Relaxed structures from a DFT study of C on Si's site next to interstitial N in Si (Fd-3m)

They can include metastable forms and reference structures, such as a clean host or a free molecule. Learned potentials proposed many of the starting structures, and made any amorphous part.

A periodic cell (CNSi255, charge +1), relaxed in DD-r2SCAN (8.5% exact exchange):
257
Lattice="-10.8755 10.8755 10.8755 10.8755 -10.8755 10.8755 10.8755 10.8755 -10.8755" pbc="T T T"
Si 6.799 9.515 -6.796
Si 12.231 9.511 -6.797
Si 10.879 5.448 -5.43
Si 8.151 8.15 -5.433
Si 5.451 10.877 -5.427
Si 10.875 10.865 -5.432
Si 9.522 4.09 -4.069
Si 6.79 6.783 -4.078
Si 12.236 6.81 -4.065
Si 9.513 9.511 -4.069
Si 6.82 12.233 -4.058
Si 4.09 14.959 -4.084
Si 14.94 4.11 -4.046
Si 16.3 2.731 -2.709
Si 10.879 2.763 -2.677
Si 8.159 5.439 -2.709
Si 13.59 5.486 -2.666
Si 5.421 8.146 -2.734
Si 10.874 8.162 -2.704
Si 8.184 10.871 -2.681
Si 5.445 13.596 -2.716
Si 9.511 1.372 -1.361
Si 6.791 4.074 -1.367
Si 4.064 6.765 -1.391
Si 6.767 9.518 -1.374
Si 4.064 12.242 -1.374
Si 14.942 1.375 -1.347
Si 12.226 4.149 -1.29
Si 9.511 6.811 -1.342
Si 10.871 0.007 0.003
Si 16.301 0.006 0.007
Si 2.713 2.701 -0.024
Si 8.159 2.733 0.001
Si 13.589 2.743 0.019
Si 5.424 5.428 -0.012
Si 2.712 8.136 -0.023
Si 8.111 8.156 -0.021
Si 0.01 10.878 -0.009
Si 5.407 10.876 -0.015
Si 2.713 13.618 -0.024
Si 8.161 13.582 0.012
Si 10.877 5.544 0.102
Si 1.357 1.353 1.35
Si 4.067 4.066 1.345
Si 1.356 6.769 1.331
Si 4.058 9.509 1.347
Si 9.433 9.548 1.323
Si 1.362 12.249 1.346
Si 6.744 12.252 1.343
Si 9.525 -1.358 1.37
Si 14.948 -1.359 1.369
Si 6.795 1.365 1.354
Si 12.233 1.37 1.366
Si 17.671 1.365 1.355
Si 9.514 4.102 1.375
Si 14.945 4.109 1.375
Si 6.77 6.797 1.354
Si -1.341 9.515 1.354
Si -1.345 14.965 1.354
Si 4.064 14.969 1.352
Si 1.358 17.685 1.353
Si 12.213 6.976 1.532
Si 10.875 -2.724 2.73
Si 16.315 -2.72 2.72
Si 2.717 -0.009 2.714
Si 8.154 0.003 2.717
Si 13.592 0.005 2.728
Si 19.029 0.002 2.717
Si -0.005 2.716 2.712
Si 5.426 2.712 2.713
Si 10.875 2.732 2.723
Si 16.314 2.732 2.721
Si 2.71 5.424 2.709
Si 8.125 5.439 2.717
Si 13.593 5.484 2.748
Si 0.011 8.143 2.708
Si 5.411 8.154 2.714
Si -2.691 10.88 2.715
Si 2.71 10.88 2.714
Si 8.083 10.899 2.696
Si 0.01 13.604 2.716
Si 5.407 13.609 2.718
Si 2.712 16.327 2.718
Si -0.01 19.031 2.716
Si 10.673 8.346 2.878
N 11.312 9.651 3.943
Si 9.433 12.272 4.047
Si 4.073 -4.068 4.08
Si 6.799 -1.361 4.079
Si 12.231 -1.359 4.083
Si -1.351 1.349 4.077
Si 4.073 1.351 4.078
Si 9.513 1.366 4.076
Si 14.964 1.364 4.083
Si -4.044 4.061 4.075
Si 1.358 4.066 4.077
Si 6.776 4.075 4.082
Si 12.239 4.094 4.081
Si -1.342 6.789 4.078
Si 4.059 6.79 4.075
Si 9.447 6.789 4.12
Si -4.035 9.514 4.08
Si 1.359 9.513 4.082
Si 6.76 9.519 4.076
Si -1.341 12.241 4.08
Si 4.058 12.248 4.086
Si 1.36 14.966 4.083
Si 6.767 14.969 4.076
Si -1.368 17.667 4.08
Si 10.673 10.717 5.249
Si 5.421 -5.422 5.449
Si 2.718 -2.711 5.444
Si 8.151 -2.723 5.444
Si 13.594 -2.725 5.43
Si 5.44 -0.001 5.44
Si 10.866 0.003 5.439
Si -2.697 2.705 5.446
Si 2.71 2.703 5.441
Si 8.157 2.729 5.434
Si 13.601 2.727 5.434
Si 0.008 5.424 5.446
Si 5.404 5.423 5.439
Si 10.876 5.458 5.428
Si 2.709 8.145 5.45
Si -2.688 8.152 5.443
Si 5.411 10.88 5.441
Si -2.7 13.601 5.437
Si 8.111 13.616 5.439
Si -5.377 5.41 5.454
Si 8.07 8.133 5.462
Si 0.011 10.887 5.451
Si 2.712 13.618 5.459
Si 12.246 6.874 6.72
Si 6.79 -4.078 6.811
Si 12.236 -4.092 6.785
Si 4.082 -1.357 6.806
Si 9.508 -1.361 6.803
Si 14.948 -1.36 6.787
Si 1.359 1.344 6.808
Si 6.802 1.362 6.796
Si 12.233 1.366 6.786
Si -1.341 4.061 6.813
Si 4.061 4.063 6.804
Si 9.518 4.094 6.793
Si -4.035 6.787 6.807
Si 1.361 6.773 6.821
Si 6.739 6.776 6.819
Si -6.683 9.536 6.832
Si -1.342 9.517 6.806
Si 4.059 9.519 6.805
Si 9.447 9.474 6.806
Si -4.084 12.244 6.762
Si 6.77 12.241 6.798
Si 1.356 12.264 6.826
Si 13.589 -5.49 8.108
Si 10.879 -2.726 8.146
Si 13.588 0.002 8.143
Si 10.881 2.731 8.143
Si 13.605 5.487 8.108
Si 10.876 8.167 8.136
Si -2.721 10.881 8.14
Si -5.438 13.583 8.14
Si 8.159 -5.447 8.155
Si 5.431 -2.712 8.181
Si 2.725 -0.003 8.172
Si 8.149 0.004 8.169
Si 0.011 2.698 8.182
Si 5.444 2.722 8.153
Si -2.694 5.424 8.17
Si 2.712 5.399 8.195
Si 8.149 5.443 8.152
Si -5.377 8.141 8.184
Si 0.008 8.149 8.171
Si 5.405 8.155 8.171
Si 2.71 10.886 8.17
Si 8.125 10.878 8.156
Si 12.226 -6.867 9.445
Si 6.791 -6.789 9.52
Si 9.522 -4.088 9.504
Si 1.36 -1.357 9.536
Si 6.789 -1.36 9.541
Si 12.235 -1.364 9.504
Si 4.094 1.362 9.518
Si 9.53 1.365 9.505
Si -4.066 4.073 9.521
Si 6.802 4.08 9.514
Si 12.238 4.114 9.48
Si -6.785 6.803 9.511
Si -1.341 6.782 9.534
Si 4.061 6.79 9.532
Si 9.518 6.801 9.501
Si -4.044 9.52 9.533
Si 1.358 9.518 9.528
Si 6.776 9.513 9.52
Si -6.806 12.22 9.486
Si 9.514 12.22 9.493
Si 4.066 -4.018 9.593
Si -1.311 1.345 9.582
Si 1.367 4.019 9.576
Si 10.879 -5.479 10.831
Si 8.159 -8.157 10.862
Si 5.437 -5.42 10.887
Si 8.175 -2.718 10.869
Si 5.446 0.035 10.903
Si 8.185 2.734 10.86
Si -5.431 5.435 10.874
Si 0.011 5.412 10.897
Si 5.444 5.441 10.873
Si 10.881 5.452 10.864
Si -2.697 8.148 10.89
Si -8.15 8.16 10.868
Si 2.71 8.154 10.892
Si 8.157 8.161 10.866
Si -5.437 10.874 10.863
Si 10.875 10.871 10.862
Si 2.718 -2.612 10.984
Si 0.079 -0.016 10.971
Si 2.745 2.644 10.95
Si 9.511 -6.795 12.223
Si 6.792 -4.043 12.226
Si 6.846 1.374 12.22
Si -1.311 4.012 12.25
Si 4.094 4.077 12.232
Si -4.056 6.777 12.237
Si 6.802 6.799 12.232
Si -6.787 9.512 12.231
Si 9.513 9.519 12.228
Si 1.359 6.787 12.25
Si 4.016 -1.155 12.369
Si 1.586 1.163 12.432
C 2.9 0.057 13.537
Si 8.155 -5.421 13.589
Si 5.439 -2.65 13.586
Si 0.079 2.624 13.611
Si 5.446 2.692 13.56
Si -2.692 5.4 13.599
Si 2.725 5.422 13.598
Si 8.149 5.426 13.59
Si -5.424 8.146 13.593
Si 2.119 -1.135 14.729
Si 4.016 1.226 14.749
Si 4.193 -4.113 14.934
Si 1.36 4.059 14.952
Si 6.789 4.053 14.954
Si -1.363 6.788 14.959
Si 4.082 6.789 14.952
Si 5.439 0.009 16.244
Si 2.718 2.61 16.206
Si 2.925 -2.704 16.299
Si -0.001 5.423 16.308
Si 5.431 5.414 16.306
Si 1.338 1.187 17.494
Si 4.066 4.002 17.612
Si -1.364 4.061 17.659
Si 0.001 2.618 18.926
Si 2.717 -0.028 18.986
Si 1.364 -1.362 20.376

A periodic cell (CNSi255, net moment 1 μB), relaxed in DD-r2SCAN (8.5% exact exchange):
257
Lattice="-10.8755 10.8755 10.8755 10.8755 -10.8755 10.8755 10.8755 10.8755 -10.8755" pbc="T T T"
Si 9.511 6.794 -6.796
Si 6.799 9.515 -6.796
Si 12.234 9.511 -6.797
Si 10.878 5.448 -5.429
Si 8.15 8.15 -5.433
Si 5.451 10.878 -5.427
Si 10.877 10.863 -5.431
Si 9.52 4.088 -4.069
Si 6.788 6.781 -4.079
Si 12.235 6.809 -4.063
Si 9.512 9.509 -4.068
Si 6.822 12.232 -4.056
Si 4.093 14.964 -4.085
Si 14.94 4.111 -4.045
Si 16.3 2.732 -2.708
Si 10.88 2.763 -2.677
Si 8.158 5.439 -2.709
Si 13.591 5.487 -2.664
Si 5.423 8.146 -2.732
Si 10.874 8.162 -2.702
Si 8.186 10.872 -2.679
Si 5.445 13.598 -2.718
Si 9.509 1.372 -1.362
Si 6.788 4.072 -1.37
Si 4.064 6.765 -1.39
Si 6.771 9.516 -1.372
Si 4.064 12.242 -1.376
Si 14.942 1.374 -1.347
Si 12.224 4.149 -1.29
Si 9.511 6.808 -1.34
Si 10.871 0.008 0.003
Si 16.302 0.006 0.008
Si 2.714 2.7 -0.028
Si 8.157 2.733 0.001
Si 13.59 2.744 0.018
Si 5.425 5.428 -0.012
Si 2.712 8.136 -0.022
Si 8.118 8.158 -0.016
Si 0.008 10.878 -0.009
Si 5.407 10.876 -0.016
Si 2.714 13.618 -0.024
Si 8.163 13.581 0.013
Si 10.881 5.545 0.104
Si 1.357 1.353 1.347
Si 4.067 4.064 1.343
Si 1.354 6.772 1.334
Si 4.059 9.509 1.347
Si 9.441 9.541 1.335
Si 1.362 12.249 1.346
Si 6.745 12.251 1.342
Si 9.529 -1.359 1.374
Si 14.949 -1.359 1.369
Si 6.792 1.363 1.351
Si 12.232 1.371 1.366
Si 17.67 1.367 1.356
Si 9.512 4.103 1.372
Si 14.943 4.111 1.375
Si 6.773 6.796 1.354
Si -1.345 9.516 1.355
Si -1.346 14.964 1.353
Si 4.066 14.968 1.354
Si 1.359 17.685 1.35
Si 12.201 6.977 1.536
Si 10.878 -2.726 2.733
Si 16.316 -2.722 2.72
Si 2.718 -0.008 2.712
Si 8.153 0.003 2.716
Si 13.593 0.006 2.728
Si 19.03 0.002 2.716
Si -0.005 2.716 2.71
Si 5.427 2.713 2.714
Si 10.875 2.735 2.723
Si 16.314 2.734 2.721
Si 2.711 5.424 2.708
Si 8.13 5.444 2.72
Si 13.592 5.488 2.743
Si 0.009 8.145 2.71
Si 5.414 8.154 2.714
Si -2.698 10.879 2.715
Si 2.711 10.881 2.715
Si 8.086 10.899 2.693
Si 0.008 13.603 2.717
Si 5.409 13.609 2.719
Si 2.712 16.327 2.717
Si -0.007 19.033 2.715
Si 10.706 8.359 2.889
N 11.319 9.648 3.953
Si 9.43 12.267 4.049
Si 4.073 -4.068 4.08
Si 6.798 -1.361 4.079
Si 12.234 -1.36 4.085
Si -1.348 1.347 4.077
Si 4.074 1.351 4.078
Si 9.513 1.367 4.074
Si 14.964 1.366 4.084
Si -4.041 4.06 4.078
Si 1.358 4.066 4.076
Si 6.779 4.077 4.08
Si 12.239 4.099 4.08
Si -1.345 6.79 4.079
Si 4.06 6.789 4.074
Si 9.454 6.802 4.113
Si -4.045 9.515 4.081
Si 1.358 9.514 4.083
Si 6.764 9.519 4.076
Si -1.345 12.239 4.079
Si 4.059 12.248 4.087
Si 1.359 14.966 4.082
Si 6.77 14.968 4.08
Si 10.669 10.705 5.24
Si 5.422 -5.422 5.449
Si 2.719 -2.712 5.445
Si 8.15 -2.723 5.444
Si 13.595 -2.727 5.432
Si 5.44 -0.001 5.44
Si 10.867 0.003 5.437
Si -2.693 2.702 5.446
Si 2.709 2.702 5.441
Si 8.159 2.73 5.434
Si 13.6 2.731 5.434
Si -5.377 5.412 5.446
Si 0.007 5.424 5.445
Si 5.404 5.421 5.439
Si 10.878 5.468 5.427
Si 2.71 8.145 5.449
Si -2.693 8.153 5.442
Si 5.414 10.88 5.441
Si -2.705 13.599 5.438
Si 8.116 13.615 5.441
Si 8.071 8.129 5.463
Si 0.009 10.887 5.452
Si 2.712 13.618 5.459
Si 12.262 6.884 6.708
Si 6.789 -4.077 6.814
Si 12.235 -4.094 6.786
Si 4.082 -1.357 6.809
Si 9.51 -1.361 6.801
Si 14.95 -1.361 6.788
Si 1.36 1.342 6.81
Si 6.804 1.363 6.795
Si 12.234 1.368 6.784
Si -1.339 4.059 6.814
Si 4.061 4.061 6.804
Si 9.522 4.098 6.79
Si -4.037 6.786 6.808
Si 1.361 6.774 6.82
Si 6.738 6.774 6.817
Si -6.686 9.505 6.83
Si -1.346 9.516 6.806
Si 4.061 9.519 6.804
Si 9.44 9.477 6.803
Si -4.094 12.237 6.755
Si 6.772 12.242 6.799
Si 1.355 12.263 6.825
Si 13.589 -5.491 8.111
Si 10.878 -2.727 8.146
Si 13.587 0.002 8.142
Si 10.882 2.733 8.142
Si 13.604 5.492 8.104
Si 10.878 8.166 8.126
Si -2.724 10.882 8.139
Si -5.442 13.581 8.135
Si 8.16 -5.448 8.154
Si 5.431 -2.712 8.184
Si 2.725 -0.004 8.177
Si 8.152 0.004 8.166
Si 0.013 2.697 8.185
Si 5.443 2.72 8.154
Si -2.694 5.424 8.168
Si 2.713 5.4 8.194
Si 8.15 5.442 8.151
Si -5.368 8.144 8.191
Si 0.007 8.149 8.171
Si 5.406 8.155 8.172
Si 2.711 10.885 8.169
Si 8.127 10.879 8.157
Si 12.222 -6.863 9.45
Si 6.791 -6.788 9.522
Si 9.521 -4.087 9.506
Si 1.359 -1.36 9.541
Si 6.792 -1.356 9.54
Si 12.235 -1.363 9.504
Si 4.099 1.359 9.522
Si 9.531 1.367 9.504
Si -4.064 4.072 9.522
Si 6.803 4.08 9.514
Si 12.242 4.116 9.479
Si -6.781 6.803 9.51
Si -1.34 6.779 9.535
Si 4.062 6.791 9.532
Si 9.521 6.803 9.496
Si -4.038 9.517 9.539
Si 1.358 9.518 9.528
Si 6.777 9.515 9.52
Si -6.815 12.214 9.473
Si 9.516 12.227 9.492
Si 4.062 -4.014 9.598
Si -1.305 1.341 9.588
Si 1.372 4.018 9.577
Si 10.88 -5.475 10.834
Si 8.159 -8.158 10.863
Si 5.437 -5.418 10.889
Si 8.172 -2.718 10.87
Si 5.441 0.019 10.907
Si 8.182 2.73 10.862
Si -5.43 5.434 10.874
Si 0.012 5.409 10.897
Si 5.444 5.44 10.874
Si 10.881 5.451 10.862
Si -2.692 8.148 10.894
Si -8.151 8.161 10.862
Si 2.71 8.153 10.892
Si 8.159 8.16 10.864
Si -5.441 10.874 10.857
Si 10.876 10.871 10.857
Si 2.714 -2.613 10.994
Si 0.083 -0.017 10.981
Si 2.747 2.643 10.952
Si 9.509 -6.792 12.224
Si 6.783 -4.035 12.232
Si 6.839 1.372 12.218
Si 4.1 4.073 12.235
Si -4.053 6.774 12.239
Si 6.804 6.799 12.231
Si -6.787 9.511 12.228
Si 9.515 9.52 12.226
Si -1.304 4.005 12.254
Si 1.361 6.784 12.251
Si 3.992 -1.14 12.378
Si 1.61 1.152 12.437
C 2.922 0.07 13.512
Si 8.151 -5.418 13.588
Si 5.422 -2.645 13.586
Si 0.086 2.613 13.611
Si 5.449 2.689 13.569
Si -2.688 5.397 13.599
Si 2.725 5.418 13.598
Si 8.152 5.428 13.591
Si -5.424 8.146 13.591
Si 3.998 1.222 14.736
Si 4.182 -4.112 14.94
Si 2.135 -0.913 14.941
Si 1.359 4.057 14.954
Si 6.792 4.055 14.951
Si -1.362 6.786 14.961
Si 4.082 6.786 14.951
Si 5.42 0.003 16.244
Si 2.711 2.601 16.204
Si 2.923 -2.693 16.275
Si -0.002 5.42 16.31
Si 5.429 5.409 16.307
Si 1.323 1.166 17.468
Si 4.057 3.998 17.608
Si -1.36 4.057 17.667
Si 0.014 2.614 18.927
Si 2.716 -0.037 18.964
Si 1.364 -1.36 20.368

A periodic cell (CNSi255, charge -1), relaxed in DD-r2SCAN (8.5% exact exchange):
257
Lattice="-10.8755 10.8755 10.8755 10.8755 -10.8755 10.8755 10.8755 10.8755 -10.8755" pbc="T T T"
Si 9.532 9.527 -9.491
Si 10.91 8.241 -8.083
Si 8.214 10.889 -8.095
Si 9.534 6.828 -6.793
Si 6.814 9.523 -6.787
Si 5.458 5.458 -5.433
Si 10.88 5.456 -5.432
Si 8.212 8.213 -5.424
Si 5.442 10.878 -5.435
Si 4.09 4.089 -4.077
Si 9.518 4.088 -4.078
Si 14.95 4.086 -4.075
Si 6.829 6.831 -4.076
Si 12.242 6.829 -4.085
Si 4.079 9.518 -4.075
Si 9.597 9.606 -4.076
Si 6.805 12.233 -4.077
Si 5.438 2.721 -2.715
Si 10.882 2.724 -2.725
Si 16.312 2.724 -2.715
Si 2.72 5.438 -2.715
Si 8.155 5.442 -2.711
Si 13.589 5.456 -2.724
Si 5.436 8.157 -2.714
Si 10.873 8.176 -2.717
Si 2.714 10.868 -2.71
Si 8.158 10.871 -2.709
Si 5.436 13.585 -2.723
Si 1.36 4.078 -1.356
Si 12.234 4.088 -1.362
Si 4.078 6.794 -1.352
Si 9.516 6.806 -1.36
Si 6.793 9.514 -1.355
Si 4.074 12.232 -1.356
Si 9.519 12.23 -1.363
Si 6.795 14.941 -1.361
Si 4.08 17.629 -1.397
Si 1.356 20.387 -1.357
Si 14.965 1.361 -1.347
Si 6.792 4.079 -1.349
Si 1.36 9.5 -1.341
Si 1.353 14.963 -1.349
Si 2.716 18.968 -0.056
Si 0.009 0.009 0.014
Si 16.334 0.004 0.023
Si 2.72 2.717 0.004
Si 8.165 2.709 -0.008
Si 13.595 2.726 -0.002
Si -0.002 5.433 0.009
Si 5.421 5.431 0.018
Si 10.868 5.442 0.002
Si 2.712 8.129 0.029
Si 8.15 8.152 0.007
Si 5.432 10.87 0.006
Si 10.866 10.871 -0.001
Si 2.715 13.595 0.003
Si -0.002 16.334 0.022
Si 5.438 16.297 -0.008
Si 6.814 1.338 1.343
Si 12.232 6.831 1.327
Si 14.96 -1.349 1.375
Si 1.386 1.352 1.374
Si 12.236 1.365 1.359
Si 17.707 1.36 1.395
Si -1.345 4.064 1.373
Si 4.068 4.065 1.386
Si 9.505 4.079 1.365
Si 14.955 4.089 1.352
Si 1.362 6.751 1.405
Si 6.789 6.792 1.367
Si 4.073 9.506 1.368
Si 9.511 9.514 1.363
Si 1.355 12.234 1.362
Si 6.798 12.232 1.358
Si 4.073 14.955 1.363
Si 1.353 17.708 1.393
Si 2.781 -0.105 2.586
Si 16.325 -2.713 2.726
Si 8.177 -0.019 2.708
Si 13.594 0.006 2.724
Si 5.459 2.697 2.697
Si 10.872 2.721 2.718
Si 16.315 2.725 2.717
Si 8.138 5.431 2.735
Si 13.59 5.458 2.698
Si -0.007 8.15 2.721
Si 5.424 8.141 2.732
Si 10.87 8.157 2.72
Si 2.715 10.873 2.722
Si 8.15 10.87 2.724
Si -0.004 13.6 2.719
Si 5.438 13.595 2.718
Si -2.706 16.332 2.727
Si 2.717 16.322 2.723
Si 0.02 2.717 2.75
Si 2.695 5.366 2.807
Si 4.245 1.101 3.911
Si 4.079 -4.068 4.077
Si 14.96 -4.073 4.081
Si 6.896 -1.462 4.054
Si 12.234 -1.365 4.075
Si 9.515 1.356 4.077
Si 14.956 1.361 4.077
Si 6.77 4.065 4.088
Si 12.233 4.089 4.066
Si -1.39 6.819 4.083
Si 4.062 6.778 4.095
Si 9.508 6.794 4.078
Si 1.354 9.512 4.08
Si 6.788 9.506 4.083
Si -1.373 12.237 4.066
Si 4.078 12.234 4.078
Si 9.512 12.232 4.082
Si -4.071 14.965 4.077
Si 1.356 14.961 4.081
Si 6.794 14.955 4.084
Si 1.41 -1.219 4.154
Si -1.283 1.376 4.168
Si 1.293 4.041 4.218
N 3.109 1.422 5.053
Si 5.434 -5.429 5.439
Si 8.212 -2.783 5.44
Si 2.73 -2.684 5.426
Si 13.596 -2.718 5.44
Si 5.571 -0.106 5.375
Si 10.873 -0.005 5.438
Si -2.717 2.732 5.442
Si 8.152 2.717 5.436
Si 13.589 2.715 5.426
Si 10.871 5.438 5.436
Si 16.31 5.437 5.431
Si 8.128 8.129 5.444
Si -2.74 8.172 5.435
Si 2.708 8.151 5.448
Si -0.005 10.878 5.43
Si 5.434 10.873 5.441
Si 10.866 10.868 5.442
Si -2.717 13.601 5.437
Si 2.72 13.599 5.436
Si 8.154 13.595 5.442
Si 5.35 5.366 5.462
Si -0.056 5.474 5.458
Si 0.208 0.249 5.672
Si 2.309 2.588 5.848
Si 4.003 -1.22 6.746
Si 9.505 -6.788 6.803
Si 12.237 -4.08 6.8
Si 6.763 -4.043 6.803
Si 9.514 -1.364 6.8
Si 6.782 1.352 6.77
Si 12.232 1.358 6.801
Si -1.325 4.031 6.819
Si 9.512 4.078 6.796
Si 14.953 4.062 6.781
Si -4.063 6.775 6.794
Si 1.344 6.801 6.813
Si 6.751 6.751 6.794
Si 12.232 6.796 6.794
Si -6.794 9.51 6.797
Si -1.362 9.519 6.792
Si 4.076 9.512 6.802
Si 9.498 9.5 6.797
Si -4.078 12.241 6.796
Si 1.363 12.236 6.793
Si 6.794 12.234 6.801
Si 3.938 4.042 6.864
C 1.191 1.43 6.965
Si 2.485 0.249 7.947
Si 5.364 -2.635 8.121
Si 8.142 0.009 8.148
Si 0.079 2.555 8.077
Si 5.406 2.717 8.136
Si 13.59 5.411 8.132
Si -5.429 8.137 8.148
Si -2.714 10.878 8.148
Si 10.869 -8.153 8.161
Si 8.134 -5.417 8.159
Si 10.874 -2.721 8.162
Si 10.871 2.723 8.163
Si -2.699 5.406 8.163
Si 8.147 5.433 8.159
Si 2.698 5.474 8.213
Si 5.435 8.15 8.164
Si -0.006 8.165 8.162
Si 10.869 8.155 8.158
Si -8.157 10.87 8.159
Si 2.726 10.878 8.162
Si 8.155 10.874 8.161
Si 1.357 -1.269 9.434
Si 3.988 1.376 9.439
Si 9.518 -9.519 9.522
Si 6.796 -6.793 9.522
Si 9.51 -4.077 9.523
Si 4.074 -4.048 9.497
Si 6.772 -1.349 9.5
Si 9.51 1.356 9.514
Si 1.337 4.031 9.481
Si 6.783 4.064 9.501
Si -1.359 6.79 9.515
Si 4.073 6.82 9.547
Si 9.509 6.799 9.521
Si -4.067 9.506 9.5
Si 1.365 9.519 9.518
Si 6.8 9.513 9.524
Si -6.796 12.232 9.517
Si -1.35 12.236 9.506
Si 2.704 -2.662 10.82
Si 5.376 0.013 10.818
Si 8.162 -8.154 10.884
Si 5.429 -5.419 10.863
Si 8.14 -2.708 10.865
Si 10.871 -0.001 10.877
Si -2.713 2.715 10.869
Si 2.714 2.732 10.873
Si 8.148 2.722 10.87
Si -0.007 5.406 10.855
Si 5.442 5.438 10.874
Si -2.715 8.149 10.871
Si 2.721 8.172 10.896
Si 8.167 8.167 10.892
Si -5.427 10.856 10.855
Si 0.008 10.878 10.871
Si -6.773 9.414 12.136
Si 6.796 -4.076 12.23
Si 4.068 -1.352 12.218
Si 9.508 -1.362 12.231
Si 1.357 1.358 12.226
Si 6.761 1.36 12.2
Si -1.359 4.066 12.237
Si 4.08 4.082 12.235
Si 9.509 4.083 12.236
Si -4.067 6.772 12.223
Si 1.363 6.775 12.22
Si 6.802 6.799 12.236
Si -1.343 9.506 12.224
Si 8.158 -5.438 13.59
Si 5.43 -2.713 13.582
Si 2.716 0.003 13.59
Si 8.134 0.004 13.573
Si 0.004 2.709 13.596
Si 5.44 2.725 13.592
Si -2.711 5.421 13.594
Si 2.726 5.437 13.597
Si -5.418 8.127 13.574
Si 0.008 8.137 13.585
Si 4.075 -4.073 14.947
Si 6.781 -1.349 14.948
Si 6.797 -6.794 14.952
Si 1.356 -1.357 14.952
Si 4.08 1.361 14.951
Si 1.375 4.062 14.954
Si -1.322 6.753 14.951
Si 2.716 -2.718 16.311
Si 5.433 0.005 16.313
Si 2.73 2.715 16.318
Si 0.024 5.411 16.317
Si 1.356 1.358 17.676
